Relaxed crystal structures

BaMg2Ag3 (Cmcm), relaxed in r2SCAN:
{"group": "Cmcm", "cell": {"a": 11.247, "b": 9.057, "c": 5.907}, "sites": [["Ba", "4c", 0, 0.1888, 0.25], ["Mg", "8e", 0.2909, 0, 0], ["Ag", "4c", 0, 0.5711, 0.25], ["Ag", "8g", 0.1878, 0.7734, 0.25]]}

MgAg4In (C2/m), relaxed in r2SCAN:
{"group": "C2/m", "cell": {"a": 4.882, "b": 9.273, "c": 4.876, "beta": 98.36}, "sites": [["Mg", "2a", 0, 0, 0], ["Ag", "4g", 0, 0.3315, 0], ["Ag", "4h", 0, 0.1662, 0.5], ["In", "2d", 0, 0.5, 0.5]]}

La2Mg3Ag9 (C222), relaxed in r2SCAN:
{"group": "C222", "cell": {"a": 5.555, "b": 10.172, "c": 10.193}, "sites": [["La", "4k", 0.25, 0.25, 0.7469], ["Mg", "2a", 0, 0, 0], ["Mg", "2b", 0, 0.5, 0], ["Mg", "2c", 0.5, 0, 0.5], ["Ag", "2d", 0, 0, 0.5], ["Ag", "4k", 0.25, 0.25, 0.0548], ["Ag", "4k", 0.25, 0.25, 0.4417], ["Ag", "8l", 0.2498, 0.4436, 0.2486]]}

Mg2Ag5In (Pbam), relaxed in r2SCAN:
{"group": "Pbam", "cell": {"a": 5.799, "b": 11.596, "c": 4.322}, "sites": [["Mg", "4g", 0.2132, 0.1316, 0], ["Ag", "2b", 0, 0, 0.5], ["Ag", "4g", 0.2257, 0.3768, 0], ["Ag", "4h", 0.0388, 0.7501, 0.5], ["In", "2d", 0, 0.5, 0.5]]}

Mg3Ag6In (P21/m), relaxed in r2SCAN:
{"group": "P2_1/m", "cell": {"a": 8.084, "b": 4.698, "c": 9.957, "beta": 106.46}, "sites": [["Mg", "2e", 0.0468, 0.25, 0.3952], ["Mg", "2e", 0.2528, 0.25, 0.9949], ["Mg", "2e", 0.8503, 0.25, 0.8004], ["Ag", "2e", 0.1394, 0.25, 0.6961], ["Ag", "2e", 0.347, 0.25, 0.2929], ["Ag", "2e", 0.553, 0.25, 0.9024], ["Ag", "2e", 0.6575, 0.25, 0.1965], ["Ag", "2e", 0.7575, 0.25, 0.5026], ["Ag", "2e", 0.9568, 0.25, 0.0969], ["In", "2e", 0.445, 0.25, 0.6046]]}

MgAg2Zn (Fm-3m), relaxed in r2SCAN:
{"group": "Fm-3m", "cell": {"a": 6.421}, "sites": [["Mg", "4a", 0, 0, 0], ["Ag", "8c", 0.25, 0.25, 0.25], ["Zn", "4b", 0.5, 0.5, 0.5]]}

Mg4Ag5Cd (P4/mmm), relaxed in r2SCAN:
{"group": "P4/mmm", "cell": {"a": 3.329, "c": 16.373}, "sites": [["Mg", "2g", 0, 0, 0.0996], ["Mg", "2g", 0, 0, 0.2984], ["Ag", "1c", 0.5, 0.5, 0], ["Ag", "2h", 0.5, 0.5, 0.1996], ["Ag", "2h", 0.5, 0.5, 0.3963], ["Cd", "1b", 0, 0, 0.5]]}

MgAg2Cd (Fm-3m), relaxed in r2SCAN:
{"group": "Fm-3m", "cell": {"a": 6.64}, "sites": [["Mg", "4a", 0, 0, 0], ["Ag", "8c", 0.25, 0.25, 0.25], ["Cd", "4b", 0.5, 0.5, 0.5]]}

Ca2MgAg3 (P63/mmc), relaxed in r2SCAN:
{"group": "P6_3/mmc", "cell": {"a": 5.914, "c": 9.03}, "sites": [["Ca", "4f", "1/3", "2/3", 0.0596], ["Mg", "2a", 0, 0, 0], ["Ag", "6h", 0.83, 0.66, 0.25]]}

Ca2Mg3Ag9 (C222), relaxed in r2SCAN:
{"group": "C222", "cell": {"a": 5.523, "b": 10.06, "c": 10.077}, "sites": [["Ca", "4k", 0.25, 0.25, 0.7487], ["Mg", "2a", 0, 0, 0], ["Mg", "2b", 0, 0.5, 0], ["Mg", "2c", 0.5, 0, 0.5], ["Ag", "2d", 0, 0, 0.5], ["Ag", "4k", 0.25, 0.25, 0.0536], ["Ag", "4k", 0.25, 0.25, 0.4453], ["Ag", "8l", 0.25, 0.4458, 0.2494]]}
